Relaxed structures: I4/mcm Ir3Si(001) on Fm-3m TaC(100)

2 cells of Ir3Si(001) on 5 of TaC(100), with [1-10] along [01-3]; the film is strained by −4.7% and −4.7% in the plane and +3.6% along its normal. The learned potential PET-MAD placed the film on the substrate, for up to three pairs of terminations. DFT then relaxed up to 6 Å on each side of the interface, with the rest of the substrate held and the rest of the film rigid, and the same atoms of each slab alone.

The interface (30 C, 36 Ir, 12 Si and 30 Ta atoms), relaxed in r2SCAN+rVV10:
108
Lattice="3.1504 6.3008 0 -6.3008 3.1504 0 0 0 38.4" pbc="T T F"
C -6.297 3.153 7.164
C -3.147 3.153 7.164
C 0.004 3.153 7.164
C -3.147 6.303 7.164
C 0.004 6.303 7.164
Ta -1.571 1.579 7.386
Ta -4.721 4.73 7.386
Ta -1.571 4.73 7.386
Ta 1.579 4.73 7.386
Ta -1.571 7.88 7.386
C -1.575 1.576 9.445
C -4.725 4.726 9.445
C -1.575 4.726 9.445
C 1.576 4.726 9.445
C -1.574 7.876 9.445
Ta 0 0 9.524
Ta -3.15 3.15 9.524
Ta 0 3.15 9.524
Ta -3.15 6.301 9.524
Ta 0 6.301 9.524
C 0 0 11.695
Ta -1.575 1.575 11.695
C -3.15 3.15 11.695
C 0 3.15 11.695
Ta -4.726 4.726 11.695
Ta -1.575 4.726 11.695
Ta 1.575 4.726 11.695
C -3.15 6.301 11.695
C 0 6.301 11.695
Ta -1.575 7.876 11.695
Ta 0.002 0.011 13.919
C -1.574 1.574 13.898
Ta -3.15 3.139 13.917
Ta -0.009 3.15 13.916
C -4.721 4.725 13.922
C -1.574 4.726 13.924
C 1.578 4.722 13.922
Ta -3.148 6.3 13.912
Ta 0.013 6.296 13.918
C -1.575 7.874 13.925
Ta -1.576 1.571 16.1
Ta -4.733 4.727 16.137
Ta -1.573 4.71 16.139
Ta 1.577 4.737 16.137
Ta -1.558 7.874 16.14
C -3.143 3.147 16.161
C 0 3.145 16.156
C -6.299 3.152 16.154
C -3.147 6.298 16.154
C 0.005 6.301 16.159
Ta -0.007 0.022 18.336
Ta -3.134 3.116 18.349
Ta -0.019 3.127 18.346
Ta -3.146 6.302 18.319
Ta 0.036 6.303 18.342
C -1.571 1.566 18.369
C -4.725 4.709 18.368
C -1.552 4.713 18.376
C 1.571 4.727 18.355
C -1.561 7.888 18.366
Ir 1.727 4.425 20.391
Ir -4.393 4.933 20.403
Ir -1.784 5.119 20.406
Ir -1.941 7.721 20.397
Ir -0.217 0.388 21.03
Ir -2.912 2.826 21.033
Ir -0.371 2.975 21.016
Ir 0.334 6.563 21.065
Ir -3.237 6.305 22.607
Si -2.123 4.16 22.935
Si -0.955 7.241 22.928
Si 0.775 2.378 23.006
Ir -4.568 3.319 22.978
Ir 0.271 4.709 22.976
Si 2.531 5.56 23.011
Ir -1.562 1.595 23.054
Ir -1.27 5.95 24.932
Ir -1.086 3.39 25.015
Ir -2.653 8.101 25.025
Ir 0.31 1.227 25.054
Ir -3.251 1.993 25.053
Ir 1.503 3.565 25.096
Ir -3.422 4.571 25.071
Ir 1.296 6.126 25.061
Ir -1.407 1.618 27.118
Si 0.885 2.428 27.101
Ir -4.658 3.15 27.115
Si -2.263 4.009 27.102
Ir 0.068 4.725 27.115
Si 2.463 5.584 27.102
Ir -2.982 6.344 27.118
Si -0.69 7.154 27.101
Ir -2.839 2.8 29.062
Ir 1.887 4.375 29.062
Ir -4.23 4.963 29.054
Ir 0.495 6.538 29.054
Ir -0.088 0.439 29.265
Ir -0.286 2.998 29.281
Ir -1.663 5.164 29.265
Ir -1.862 7.723 29.281
Ir -1.695 1.539 31.227
Ir -4.392 3.287 31.227
Ir 0.333 4.862 31.227
Ir -3.27 6.265 31.227
Si -1.999 3.966 31.338
Si 2.727 5.541 31.338
Si 0.694 2.253 31.356
Si -0.881 6.979 31.356

The strained slab of I4/mcm Ir3Si(001) alone (36 Ir and 12 Si atoms), relaxed in r2SCAN+rVV10:
48
Lattice="3.1504 6.3008 0 -6.3008 3.1504 0 0 0 24" pbc="T T F"
Ir -2.531 2.784 6.773
Ir 0.042 2.935 6.785
Ir -6.101 3.512 6.784
Ir -3.952 4.936 6.771
Ir -1.375 5.088 6.784
Ir 0.774 6.511 6.771
Ir -4.107 7.51 6.773
Ir -1.533 7.66 6.785
Ir -1.2 1.554 8.795
Si 1.175 2.355 8.803
Ir -4.28 3.155 8.794
Si -1.934 3.943 8.802
Ir 0.446 4.731 8.794
Ir -2.775 6.279 8.795
Si -0.4 7.081 8.803
Si -3.51 8.669 8.802
Ir -0.774 3.34 10.841
Ir -5.691 4.326 10.843
Ir -0.965 5.901 10.842
Ir -2.349 8.065 10.841
Ir -2.939 1.948 10.872
Ir -3.124 4.513 10.873
Ir 1.602 6.088 10.873
Ir -4.514 6.674 10.872
Ir -1.111 1.579 12.948
Si 1.182 2.39 12.931
Ir -4.361 3.112 12.946
Si -1.966 3.97 12.933
Ir 0.364 4.687 12.946
Si 2.759 5.545 12.933
Ir -2.686 6.305 12.948
Si -0.393 7.116 12.931
Ir -2.542 2.761 14.892
Ir -3.933 4.925 14.885
Ir 0.792 6.5 14.885
Ir -4.117 7.487 14.892
Ir 0.01 2.959 15.112
Ir -6.092 3.55 15.095
Ir -1.367 5.126 15.095
Ir -1.565 7.685 15.112
Ir -1.398 1.5 17.057
Ir -4.096 3.248 17.057
Ir 0.63 4.824 17.057
Ir -2.973 6.226 17.057
Si 0.99 2.215 17.187
Si -1.702 3.927 17.169
Si -0.585 6.941 17.187
Si -3.277 8.653 17.169

The interface (30 C, 36 Ir, 12 Si and 30 Ta atoms), relaxed in r2SCAN+rVV10:
108
Lattice="3.1504 6.3008 0 -6.3008 3.1504 0 0 0 38.4" pbc="T T F"
C -6.297 3.153 7.203
C -3.147 3.153 7.203
C 0.004 3.153 7.203
C -3.147 6.303 7.203
C 0.004 6.303 7.203
Ta -1.571 1.579 7.425
Ta -4.721 4.73 7.425
Ta -1.571 4.73 7.425
Ta 1.579 4.73 7.425
Ta -1.571 7.88 7.425
C -1.575 1.576 9.483
C -4.725 4.726 9.483
C -1.575 4.726 9.483
C 1.576 4.726 9.483
C -1.574 7.876 9.483
Ta 0 0 9.562
Ta -3.15 3.15 9.562
Ta 0 3.15 9.562
Ta -3.15 6.301 9.562
Ta 0 6.301 9.562
C 0 0 11.734
Ta -1.575 1.575 11.734
C -3.15 3.15 11.734
C 0 3.15 11.734
Ta -4.726 4.726 11.734
Ta -1.575 4.726 11.734
Ta 1.575 4.726 11.734
C -3.15 6.301 11.734
C 0 6.301 11.734
Ta -1.575 7.876 11.734
C 1.575 4.727 13.944
C -1.573 7.877 13.948
C -1.577 1.577 13.955
Ta -3.15 3.157 13.966
Ta 0.004 3.159 13.96
C -4.725 4.725 13.959
C -1.572 4.728 13.954
Ta -3.148 6.298 13.97
Ta -0.008 6.3 13.953
Ta -3.148 9.448 13.954
C 0 0.005 16.164
Ta -1.563 1.584 16.169
C -3.146 3.15 16.193
C -0.004 3.156 16.216
Ta -4.716 4.737 16.177
Ta -1.578 4.733 16.161
Ta 1.583 4.707 16.15
C -3.147 6.295 16.202
C 0.002 6.298 16.182
Ta -1.582 7.875 16.169
Ta -3.143 3.139 18.33
Ta 0.012 6.319 18.34
Ta 3.115 6.283 18.286
C -1.568 1.588 18.374
Ta -0.002 3.16 18.38
C -4.731 4.71 18.389
C 1.584 4.742 18.412
Ta -3.131 6.3 18.384
C -1.569 4.716 18.489
C -1.562 7.853 18.476
Ir -1.6 1.448 20.421
Ir -4.976 4.113 20.374
Si 1.584 5.14 20.474
Si -1.788 7.886 20.479
Ir -0.889 4.997 20.552
Si -2.802 3.74 21.096
Ir -3.461 6.361 21.105
Si 0.255 2.947 21.212
Ir -3.628 1.941 22.432
Ir 0.945 6.095 22.557
Ir -0.05 1.209 22.947
Ir -1.46 3.368 23.022
Ir -1.593 5.966 23.039
Ir -3.809 4.522 23.128
Ir -3.016 8.13 23.102
Ir 1.121 3.592 23.271
Ir -1.889 1.494 24.971
Si -1.064 7.2 25.023
Ir -5.051 3.179 25.113
Si -2.644 3.914 25.135
Ir -0.287 4.815 25.117
Si 2.042 5.505 25.067
Si 0.457 2.368 25.165
Ir -3.327 6.293 25.151
Ir -0.47 0.422 27.189
Ir -3.226 2.784 27.191
Ir -0.666 2.982 27.187
Ir 1.5 4.359 27.191
Ir -4.603 4.95 27.189
Ir -2.046 5.147 27.189
Ir 0.122 6.525 27.189
Ir -2.241 7.708 27.187
Ir -1.842 1.602 29.232
Si 0.517 2.39 29.222
Ir -5 3.18 29.231
Si -2.631 3.961 29.226
Ir -0.274 4.756 29.231
Si 2.095 5.536 29.226
Ir -3.418 6.327 29.232
Si -1.058 7.116 29.222
Ir -0.06 1.242 31.244
Ir -3.635 1.964 31.237
Ir -1.485 3.393 31.248
Ir 1.091 3.539 31.237
Ir -3.785 4.539 31.238
Ir -1.635 5.968 31.244
Ir 0.941 6.114 31.238
Ir -3.06 8.118 31.248

The strained slab of I4/mcm Ir3Si(001) alone (36 Ir and 12 Si atoms), relaxed in r2SCAN+rVV10:
48
Lattice="3.1504 6.3008 0 -6.3008 3.1504 0 0 0 24" pbc="T T F"
Si 0.255 2.745 6.809
Si -2.716 3.792 6.807
Si 2.014 5.366 6.811
Si -1.31 7.474 6.805
Ir -1.832 1.466 6.888
Ir -5.152 3.561 6.89
Ir -0.423 5.137 6.89
Ir -3.394 6.198 6.889
Ir -3.687 2.122 8.861
Ir -1.52 3.498 8.858
Ir 1.04 3.697 8.857
Ir -3.095 8.225 8.865
Ir -3.873 4.676 9.05
Ir -0.137 1.344 9.053
Ir -1.712 6.069 9.056
Ir 0.853 6.251 9.056
Ir -1.923 1.784 11.029
Si 0.498 2.532 11.046
Ir -5.035 3.255 11.029
Si -2.651 4.106 11.046
Ir -0.311 4.828 11.029
Si 2.075 5.681 11.048
Ir -3.499 6.507 11.029
Si -1.077 7.257 11.048
Ir -0.529 0.549 13.123
Ir -3.285 2.911 13.126
Ir -0.725 3.109 13.121
Ir 1.441 4.486 13.126
Ir -4.662 5.077 13.123
Ir -2.104 5.274 13.123
Ir 0.063 6.652 13.123
Ir -2.3 7.835 13.121
Ir -1.901 1.728 15.166
Si 0.458 2.517 15.157
Ir -5.059 3.307 15.165
Si -2.69 4.087 15.16
Ir -0.333 4.882 15.165
Si 2.036 5.662 15.16
Ir -3.477 6.454 15.166
Si -1.117 7.243 15.157
Ir -0.119 1.369 17.178
Ir -3.694 2.091 17.171
Ir -1.544 3.52 17.182
Ir 1.032 3.666 17.171
Ir -3.844 4.666 17.173
Ir -1.694 6.095 17.178
Ir 0.882 6.241 17.173
Ir -3.119 8.245 17.182
